Relaxed crystal structures

LiBeSb (F-43m), relaxed in r2SCAN:
{"group": "F-43m", "cell": {"a": 5.882}, "sites": [["Li", "4a", 0, 0, 0], ["Be", "4c", 0.25, 0.25, 0.25], ["Sb", "4b", 0.5, 0.5, 0.5]]}

LiZnSb (F-43m), relaxed in r2SCAN:
{"group": "F-43m", "cell": {"a": 6.25}, "sites": [["Li", "4a", 0, 0, 0], ["Zn", "4c", 0.25, 0.25, 0.25], ["Sb", "4b", 0.5, 0.5, 0.5]]}

NaMgSb (F-43m), relaxed in r2SCAN:
{"group": "F-43m", "cell": {"a": 6.937}, "sites": [["Na", "4a", 0, 0, 0], ["Sb", "4c", 0.25, 0.25, 0.25], ["Mg", "4b", 0.5, 0.5, 0.5]]}

LiBeSb (F-43m), relaxed in r2SCAN:
{"group": "F-43m", "cell": {"a": 6.029}, "sites": [["Li", "4a", 0, 0, 0], ["Sb", "4c", 0.25, 0.25, 0.25], ["Be", "4b", 0.5, 0.5, 0.5]]}
